Relaxed point defects in Sc7Ir8Na15O30 (C2/m)

Each is one defect in a periodic cell, named by the atoms that it adds and removes. Nearby atoms may have rearranged, and its site needn't be the most stable one. Unless it was free, the lattice is the bulk crystal's, which may come from another functional.

Ir in place of one Na atom (Ir17Na29O60Sc14, charge +1, atomic moments summing to 1 μB), loosely relaxed in r2SCAN:
120
Lattice="0 9.3761 0 8.2007 4.6881 0.1001 4.0912 0 -17.3973" pbc="T T T"
O 5.512 4.671 -17.133
O 5.48 1.566 -17.009
O 5.486 7.806 -17.023
Na 7.205 3.101 -16.515
Na 7.196 6.287 -16.516
Na 7.146 9.378 -16.465
O 8.933 4.705 -15.921
O 8.835 7.792 -15.855
O 8.827 10.99 -15.861
Ir 10.292 6.287 -15.613
Ir 10.294 12.494 -15.619
Sc 10.192 9.42 -15.513
O 11.632 4.7 -15.263
O 11.665 10.904 -15.244
O 11.627 7.836 -15.074
Na 5.142 4.698 -14.759
Na 5.133 1.606 -14.726
Na 5.104 7.787 -14.733
O 6.759 6.251 -14.167
O 6.839 3.125 -14.14
O 6.778 9.395 -14.131
Sc 8.209 4.712 -13.898
Ir 8.141 7.817 -13.879
Ir 8.199 10.943 -13.853
O 9.65 6.396 -13.612
O 9.618 12.498 -13.622
O 9.527 9.302 -13.5
Na 3.07 0.027 -13.052
Ir 3.071 3.173 -13.052
Na 11.267 10.986 -12.95
O 4.806 4.601 -12.503
O 4.705 1.688 -12.384
O 4.717 7.804 -12.379
Ir 6.201 3.124 -12.119
Ir 6.135 6.25 -12.149
Sc 6.128 9.39 -12.099
O 7.56 4.707 -11.869
O 7.498 7.802 -11.858
O 7.581 10.933 -11.833
Na 9.208 6.29 -11.272
Na 9.234 12.47 -11.268
Na 9.197 9.377 -11.244
O 2.714 3.138 -10.929
O 2.674 6.208 -10.758
O 2.709 9.384 -10.738
Sc 4.145 4.718 -10.486
Ir 4.051 1.592 -10.387
Ir 4.044 7.798 -10.382
O 5.508 3.098 -10.142
O 5.509 6.293 -10.143
O 5.408 9.384 -10.077
Na 7.193 4.686 -9.534
Na 7.131 7.784 -9.484
Na 7.145 10.971 -9.483
O 8.859 6.249 -8.992
O 8.854 12.49 -8.976
O 8.827 9.354 -8.867
Sc 10.23 7.79 -8.578
Sc 10.238 10.94 -8.605
Sc 10.237 14.05 -8.599
O 3.463 4.656 -8.494
O 3.436 1.547 -8.358
O 3.434 7.799 -8.343
Na 5.147 3.082 -7.811
Na 5.151 6.273 -7.805
Na 5.094 9.364 -7.756
O 6.895 4.683 -7.208
O 6.797 7.764 -7.167
O 6.794 10.972 -7.167
Ir 8.258 6.262 -6.935
Ir 8.256 12.474 -6.926
Sc 8.15 9.377 -6.819
O 9.601 4.68 -6.569
O 9.645 7.844 -6.583
O 9.631 10.882 -6.568
Na 3.095 4.677 -6.052
Na 3.084 1.58 -6.029
Na 3.073 7.764 -6.03
O 4.75 3.093 -5.448
O 4.746 6.25 -5.449
O 4.767 9.363 -5.434
Sc 6.158 4.672 -5.184
Ir 6.155 7.794 -5.166
Ir 6.158 10.929 -5.163
O 7.586 6.258 -4.945
O 7.584 12.469 -4.934
O 7.512 9.358 -4.812
Na 1.024 3.081 -4.351
Na 1.023 6.266 -4.352
Na 1.023 9.367 -4.352
O 2.736 4.671 -3.79
O 2.663 1.57 -3.659
O 2.663 7.781 -3.668
Ir 4.093 3.106 -3.436
Ir 4.09 6.242 -3.439
Sc 4.09 9.36 -3.417
O 5.481 4.675 -3.168
O 5.498 7.783 -3.153
O 5.501 10.94 -3.154
Na 7.164 6.27 -2.573
Na 7.152 9.366 -2.551
Na 7.174 12.453 -2.572
O 0.603 3.157 -2.016
O 0.617 6.195 -2.037
O 0.647 9.371 -2.034
Sc 2.097 4.687 -1.782
Ir 1.99 1.576 -1.668
Ir 1.991 7.787 -1.676
O 3.451 3.078 -1.434
O 3.453 6.286 -1.434
O 3.353 9.372 -1.394
Na 5.153 4.678 -0.844
Na 5.1 7.774 -0.79
Na 5.098 10.966 -0.798
O 6.815 12.491 -0.259
O 6.811 6.238 -0.246
O 6.784 9.349 -0.109
Sc 0.015 3.105 -0.02
Sc 0.01 6.256 -0.001
Sc 0.013 9.365 -0.005
